Relaxed structures: R-3 BaSnF6(11-20) on Fd-3m C(111)

1 cell of BaSnF6(11-20) on 6 of C(111), with [1-10-1] along [10-1]; the film is strained by +3.2% and +3.1% in the plane and −1.5% along its normal. The learned potential PET-MAD placed the film on the substrate, for up to three pairs of terminations. DFT then relaxed up to 6 Å on each side of the interface, with the rest of the substrate held and the rest of the film rigid, and the same atoms of each slab alone.

The slab of Fd-3m C(111) alone (84 C and 6 H atoms), relaxed in r2SCAN+rVV10:
90
Lattice="-5.0329 0 0 1.2582 -6.5379 0 0 0 28" pbc="T T F"
H -2.515 -5.812 7.022
H 0.002 -5.812 7.022
H -3.773 -3.632 7.022
H -1.257 -3.632 7.022
H -2.515 -1.453 7.022
H 0.002 -1.453 7.022
C -2.516 -5.812 8.122
C 0 -5.812 8.122
C -3.774 -3.633 8.122
C -1.258 -3.633 8.122
C -2.516 -1.453 8.122
C 0 -1.453 8.122
C -3.774 -5.086 8.606
C -1.258 -5.086 8.606
C -2.516 -2.906 8.606
C 0.001 -2.906 8.606
C -3.774 -0.727 8.606
C -1.258 -0.727 8.606
C -3.775 -5.085 10.148
C -1.258 -5.085 10.148
C -2.516 -2.906 10.148
C 0 -2.906 10.148
C -3.775 -0.727 10.148
C -1.258 -0.727 10.148
C -2.516 -4.359 10.66
C 0 -4.359 10.66
C -3.774 -2.18 10.66
C -1.258 -2.18 10.66
C -2.516 -0.001 10.66
C 0 -0.001 10.66
C -2.517 -4.359 12.198
C 0 -4.359 12.198
C -3.775 -2.179 12.198
C -1.258 -2.179 12.198
C -2.517 0 12.198
C 0 0 12.198
C -2.517 -5.811 12.712
C 0 -5.811 12.712
C -3.775 -3.632 12.712
C -1.258 -3.632 12.712
C -2.517 -1.453 12.712
C 0 -1.453 12.712
C -2.517 -5.811 14.253
C 0 -5.811 14.253
C -3.775 -3.632 14.253
C -1.258 -3.632 14.253
C -2.517 -1.453 14.253
C 0 -1.453 14.253
C -3.775 -5.085 14.767
C -1.258 -5.085 14.767
C -2.517 -2.906 14.767
C 0 -2.906 14.767
C -3.775 -0.726 14.767
C -1.258 -0.726 14.767
C -3.775 -5.085 16.308
C -1.258 -5.085 16.308
C -2.517 -2.906 16.308
C 0 -2.906 16.308
C -3.775 -0.726 16.308
C -1.258 -0.726 16.308
C -2.517 -4.359 16.821
C 0 -4.359 16.821
C -3.775 -2.179 16.821
C -1.258 -2.179 16.821
C -2.517 0 16.821
C 0 0 16.821
C -2.516 -4.357 18.378
C -0.002 -4.357 18.378
C -3.774 -2.179 18.377
C -1.258 -2.182 18.379
C -2.515 0 18.378
C 0 -0.003 18.378
C -2.517 -5.812 18.856
C 0.002 -5.811 18.861
C -3.776 -3.632 18.861
C -1.259 -3.632 18.864
C -2.517 -1.454 18.858
C -0.001 -1.455 18.861
C -2.518 -5.815 20.548
C 0 -5.811 20.547
C -3.773 -3.634 20.552
C -1.256 -3.635 20.552
C -2.512 -1.456 20.554
C 0.002 -1.453 20.551
C -3.774 -5.086 20.817
C -1.262 -5.088 20.818
C -2.515 -2.908 20.82
C 0.002 -2.907 20.816
C -3.77 -0.73 20.816
C -1.256 -0.727 20.817

The strained slab of R-3 BaSnF6(11-20) alone (5 Ba, 30 F and 5 Sn atoms), relaxed in r2SCAN+rVV10:
40
Lattice="-5.0329 0 0 1.2582 -6.5379 0 0 0 30.72" pbc="T T F"
F -2.647 -4.359 6.715
F -0.214 -2.52 6.929
F -2.51 -1.525 7.719
Sn -1.641 -3.294 8.019
Ba -4.738 -0.054 8.206
F -0.731 -5.045 8.354
F -3.084 -3.871 9.265
F -0.648 -2.444 9.535
F -3.247 -0.894 10.277
F 0.577 -6.101 10.656
F -1.65 -4.793 11.367
Ba -4.147 -3.332 11.707
Sn -2.243 -0.067 11.769
F -1.572 -1.883 12.143
F -3.807 -0.574 12.859
F -0.006 -5.758 13.25
F -2.593 -4.189 13.858
F -0.05 -2.835 14.247
F -2.285 -1.528 14.964
Sn -1.613 -3.34 15.357
Ba -4.758 -0.069 15.358
F -0.943 -5.152 15.748
F -3.178 -3.843 16.465
F -0.635 -2.489 16.855
F -3.222 -0.92 17.464
F 0.58 -6.104 17.852
F -1.656 -4.797 18.57
Sn -2.242 -0.075 18.95
Ba -4.117 -3.347 19.021
F -1.577 -1.89 19.355
F -3.81 -0.582 20.059
F 0.017 -5.778 20.442
F -2.577 -4.234 21.194
F -0.141 -2.817 21.472
F -2.497 -1.634 22.374
Ba -4.78 -0.083 22.52
Sn -1.589 -3.386 22.722
F -0.731 -5.168 23.022
F -3.025 -4.162 23.81
F -0.584 -2.315 24.028
